Relaxed crystal structures

TaNbIr6 (Fm-3m), relaxed in r2SCAN:
{"group": "Fm-3m", "cell": {"a": 7.797}, "sites": [["Ta", "4a", 0, 0, 0], ["Nb", "4b", 0.5, 0.5, 0.5], ["Ir", "24d", 0, 0.25, 0.25]]}

TaNbIr8 (Amm2), relaxed in r2SCAN:
{"group": "Amm2", "cell": {"a": 3.898, "b": 3.888, "c": 19.431}, "sites": [["Ta", "2a", 0, 0, 0.1], ["Nb", "2a", 0, 0, 0.8974], ["Ir", "2b", 0.5, 0, 0.5991], ["Ir", "2b", 0.5, 0, 0.3987], ["Ir", "2b", 0.5, 0, -0.0011], ["Ir", "2a", 0, 0, 0.499], ["Ir", "2b", 0.5, 0, 0.2001], ["Ir", "2a", 0, 0, 0.696], ["Ir", "2b", 0.5, 0, 0.7974], ["Ir", "2a", 0, 0, 0.3017]]}

TaNbIr8 (Amm2), relaxed in revTPSS:
{"group": "Amm2", "cell": {"a": 3.877, "b": 3.87, "c": 19.344}, "sites": [["Ta", "2a", 0, 0, 0.1], ["Nb", "2a", 0, 0, 0.8978], ["Ir", "2b", 0.5, 0, 0.5994], ["Ir", "2b", 0.5, 0, 0.3987], ["Ir", "2b", 0.5, 0, -0.0009], ["Ir", "2a", 0, 0, 0.4992], ["Ir", "2b", 0.5, 0, 0.2002], ["Ir", "2a", 0, 0, 0.6967], ["Ir", "2b", 0.5, 0, 0.7977], ["Ir", "2a", 0, 0, 0.3013]]}

Ta3Nb2Ir15 (P4/mmm), relaxed in r2SCAN:
{"group": "P4/mmm", "cell": {"a": 3.899, "c": 19.491}, "sites": [["Ta", "1a", 0, 0, 0], ["Nb", "2g", 0, 0, 0.2], ["Ta", "2g", 0, 0, 0.4], ["Ir", "1c", 0.5, 0.5, 0], ["Ir", "2h", 0.5, 0.5, 0.2], ["Ir", "2h", 0.5, 0.5, 0.4002], ["Ir", "4i", 0, 0.5, 0.0999], ["Ir", "4i", 0, 0.5, 0.3001], ["Ir", "2e", 0, 0.5, 0.5]]}

Ta3Nb2Ir15 (R-3m), relaxed in r2SCAN:
{"group": "R-3m", "cell": {"a": 5.513, "c": 33.763}, "sites": [["Ta", "3a", 0, 0, 0], ["Ta", "6c", 0, 0, 0.2001], ["Nb", "6c", 0, 0, 0.4001], ["Ir", "9e", 0.5, 0, 0], ["Ir", "18h", 0.5, 0.5, 0.2], ["Ir", "18h", 0.5, 0.5, 0.4]]}

Ta2Ir6C (Fm-3m), relaxed in r2SCAN:
{"group": "Fm-3m", "cell": {"a": 7.974}, "sites": [["Ta", "8c", 0.25, 0.25, 0.25], ["C", "4a", 0, 0, 0], ["Ir", "24e", 0.2563, 0, 0]]}

Ta2Os6C (Fm-3m), relaxed in r2SCAN:
{"group": "Fm-3m", "cell": {"a": 7.938}, "sites": [["Ta", "8c", 0.25, 0.25, 0.25], ["C", "4a", 0, 0, 0], ["Os", "24e", 0.2569, 0, 0]]}

Ta3Nb3Ir22 (R3), relaxed in r2SCAN:
{"group": "R3", "cell": {"a": 14.565, "c": 6.745}, "sites": [["Ta", "9b", 0.428, 0.1428, 0], ["Nb", "9b", 0.572, 0.8575, 0.0053], ["Ir", "3a", 0, 0, 0.0035], ["Ir", "9b", 0.2131, 0.0706, 0.0017], ["Ir", "9b", 0.6428, 0.2144, 0.0038], ["Ir", "9b", 0.0712, 0.357, 0.0019], ["Ir", "9b", 0.5002, 0.5001, 0.0025], ["Ir", "9b", 0.9288, 0.6431, 0.0033], ["Ir", "9b", 0.3571, 0.7857, 0.0018], ["Ir", "9b", 0.7871, 0.9293, 0.0034]]}

Ta3Nb2Ir15 (R-3m), relaxed in r2SCAN:
{"group": "R-3m", "cell": {"a": 5.52, "c": 67.386}, "sites": [["Ta", "6c", 0, 0, 0.251], ["Ta", "6c", 0, 0, 0.4501], ["Ta", "6c", 0, 0, 0.1498], ["Nb", "6c", 0, 0, 0.3155], ["Nb", "6c", 0, 0, 0.0497], ["Ir", "18h", 0.5009, 0.4991, 0.2499], ["Ir", "18h", 0.4998, 0.5002, 0.4499], ["Ir", "18h", 0.5, 0.5, 0.15], ["Ir", "18h", 0.5009, 0.4991, 0.3168], ["Ir", "18h", 0.496, 0.504, 0.05]]}
